Relaxed structures from a DFT study of Sn on Si's site next to interstitial H in Si (Fd-3m)

They can include metastable forms, forms that only their symmetry keeps from distorting, and reference structures, such as a clean host or a free molecule. Many lattices were held, and may come from another functional. Learned potentials proposed many of the starting structures, and made any amorphous part.

A supercell with the defect (1 H, 215 Si and 1 Sn atoms, charge +1), relaxed in r2SCAN:
217
Lattice="16.3327 0 0 0 0 16.3327 0 -16.3327 0" pbc="T T T"
Si 11.566 -15.651 0.685
Si 0.682 -15.649 0.685
Si 6.132 -15.649 0.687
Si 3.406 -12.925 0.684
Si 8.846 -12.929 0.681
Si 14.289 -12.927 0.685
Si 0.684 -10.193 0.697
Si 6.125 -10.208 0.681
Si 11.566 -10.209 0.682
Si 3.405 -7.489 0.678
Si 8.846 -7.488 0.682
Si 14.287 -7.495 0.693
Si 0.681 -4.769 0.684
Si 6.126 -4.768 0.679
Si 11.565 -4.768 0.686
Si 3.406 -2.043 0.682
Si 8.842 -2.046 0.686
Si 14.288 -2.045 0.686
Si 4.768 -14.286 2.04
Si 10.207 -14.287 2.042
Si 15.653 -14.287 2.042
Si 2.045 -11.566 2.043
Si 7.487 -11.567 2.041
Si 12.927 -11.568 2.042
Si 4.765 -8.848 2.041
Si 10.207 -8.847 2.042
Si 15.652 -8.844 2.05
Si 2.045 -6.131 2.037
Si 7.487 -6.126 2.041
Si 12.928 -6.126 2.044
Si 4.768 -3.406 2.037
Si 10.207 -3.405 2.042
Si 15.653 -3.406 2.04
Si 2.046 -0.68 2.039
Si 7.494 -0.678 2.034
Si 12.927 -0.681 2.042
Si 3.408 -15.651 3.395
Si 8.84 -15.649 3.395
Si 14.288 -15.649 3.397
Si 0.682 -12.927 3.401
Si 6.125 -12.927 3.403
Si 11.566 -12.927 3.402
Si 3.405 -10.208 3.404
Si 8.846 -10.208 3.402
Si 14.288 -10.204 3.398
Si 0.685 -7.491 3.399
Si 6.126 -7.489 3.401
Si 11.567 -7.487 3.403
Si 3.409 -4.774 3.393
Si 8.849 -4.768 3.402
Si 14.289 -4.765 3.401
Si 0.685 -2.045 3.395
Si 6.147 -2.048 3.381
Si 11.565 -2.041 3.401
Si 15.649 -6.14 4.748
Si 2.049 -3.41 4.746
Si 4.806 -0.673 4.721
Si 10.192 -0.681 4.748
Si 15.655 -0.68 4.747
Si 2.047 -14.289 4.758
Si 7.487 -14.286 4.76
Si 12.928 -14.289 4.758
Si 4.765 -11.567 4.763
Si 10.208 -11.567 4.762
Si 15.655 -11.556 4.75
Si 2.044 -8.848 4.763
Si 7.487 -8.848 4.762
Si 12.929 -8.847 4.761
Si 4.767 -6.128 4.761
Si 10.209 -6.126 4.763
Si 7.49 -3.406 4.759
Si 12.925 -3.404 4.761
Si 0.684 -15.661 6.11
Si 6.132 -15.651 6.12
Si 11.54 -15.647 6.098
Si 3.404 -12.93 6.124
Si 8.843 -12.925 6.121
Si 14.292 -12.912 6.101
Si 0.681 -10.207 6.122
Si 6.124 -10.208 6.123
Si 11.568 -10.207 6.122
Si 3.406 -7.49 6.121
Si 8.85 -7.489 6.122
Si 14.291 -7.49 6.122
Si 0.689 -4.793 6.094
Si 6.134 -4.774 6.119
Si 11.568 -4.765 6.125
Si 3.476 -2.062 6.052
Si 8.845 -2.043 6.121
Si 14.287 -2.029 6.109
Si 15.623 -3.453 7.431
Si 2.149 -0.679 7.379
Si 12.882 -0.687 7.448
Si 4.769 -14.289 7.481
Si 10.199 -14.286 7.483
Si 15.669 -14.257 7.451
Si 2.045 -11.566 7.482
Si 7.484 -11.566 7.483
Si 12.93 -11.564 7.482
Si 4.765 -8.848 7.484
Si 10.208 -8.848 7.483
Si 15.652 -8.849 7.483
Si 2.044 -6.133 7.483
Si 7.49 -6.131 7.482
Si 12.926 -6.131 7.481
Si 4.782 -3.41 7.478
Si 10.203 -3.407 7.483
Si 7.489 -0.68 7.481
Si 0.934 -2.268 8.593
Si 14.128 -15.493 8.707
Si 3.418 -15.661 8.844
Si 8.842 -15.649 8.845
Si 0.678 -12.917 8.849
Si 6.127 -12.928 8.846
Si 11.52 -12.881 8.84
Si 3.405 -10.207 8.847
Si 8.831 -10.194 8.844
Si 14.288 -10.205 8.846
Si 0.683 -7.493 8.845
Si 6.129 -7.491 8.843
Si 11.565 -7.49 8.847
Si 3.433 -4.793 8.839
Si 8.844 -4.769 8.847
Si 6.133 -2.045 8.843
Si 11.552 -2.04 8.849
Si 14.289 -4.782 8.853
H 0.248 -1.083 9.274
Si 2.076 -14.257 10.191
Si 7.486 -14.287 10.207
Si 12.86 -14.221 10.212
Si 4.777 -11.556 10.205
Si 15.651 -11.558 10.21
Si 10.179 -11.539 10.213
Si 2.044 -8.848 10.208
Si 7.478 -8.844 10.208
Si 12.926 -8.848 10.208
Si 4.78 -6.14 10.211
Si 10.187 -6.146 10.206
Si 15.652 -6.14 10.209
Si 2.096 -3.452 10.236
Si 12.873 -3.457 10.193
Si 7.487 -3.406 10.208
Si 4.78 -0.68 10.205
Si 10.196 -0.679 10.209
Sn 15.362 -0.427 10.498
Si 11.557 -15.654 11.568
Si 6.13 -15.649 11.572
Si 3.426 -12.912 11.568
Si 8.843 -12.927 11.571
Si 14.289 -12.916 11.572
Si 0.682 -10.205 11.572
Si 6.129 -10.204 11.572
Si 11.563 -10.203 11.572
Si 3.405 -7.49 11.569
Si 8.834 -7.495 11.573
Si 14.287 -7.493 11.573
Si 0.674 -4.782 11.572
Si 6.126 -4.764 11.571
Si 11.535 -4.8 11.576
Si 3.418 -2.029 11.573
Si 8.842 -2.045 11.572
Si 0.821 -15.492 11.732
Si 14.133 -2.23 11.727
Si 4.769 -14.289 12.932
Si 10.204 -14.288 12.934
Si 2.045 -11.564 12.93
Si 7.485 -11.568 12.933
Si 12.925 -11.562 12.935
Si 4.766 -8.847 12.932
Si 10.203 -8.846 12.935
Si 15.652 -8.848 12.934
Si 2.046 -6.131 12.934
Si 7.483 -6.126 12.932
Si 12.926 -6.135 12.934
Si 4.767 -3.404 12.934
Si 10.199 -3.407 12.933
Si 7.486 -0.681 12.933
Si 15.649 -14.22 13
Si 15.667 -3.456 12.987
Si 2.079 -0.687 12.978
Si 12.878 -0.682 12.983
Si 8.843 -15.651 14.294
Si 14.292 -15.653 14.303
Si 3.429 -15.647 14.32
Si 0.687 -12.881 14.34
Si 6.125 -12.927 14.294
Si 11.567 -12.929 14.293
Si 3.406 -10.207 14.292
Si 8.845 -10.209 14.294
Si 14.288 -10.203 14.297
Si 0.68 -7.49 14.295
Si 6.124 -7.487 14.293
Si 11.563 -7.489 14.297
Si 3.403 -4.765 14.292
Si 8.842 -4.768 14.295
Si 14.285 -4.8 14.325
Si 11.531 -2.051 14.329
Si 0.678 -2.04 14.309
Si 6.127 -2.041 14.295
Si 2.045 -14.286 15.661
Si 7.486 -14.287 15.653
Si 12.926 -14.288 15.656
Si 4.765 -11.567 15.652
Si 10.207 -11.568 15.654
Si 15.647 -11.539 15.682
Si 2.044 -8.848 15.652
Si 7.486 -8.847 15.653
Si 12.926 -8.846 15.657
Si 4.765 -6.126 15.651
Si 10.206 -6.125 15.655
Si 15.654 -6.146 15.673
Si 2.045 -3.407 15.658
Si 7.485 -3.405 15.653
Si 12.928 -3.407 15.661
Si 4.78 -0.681 15.669
Si 10.189 -0.676 15.671
Si 15.651 -0.679 15.665
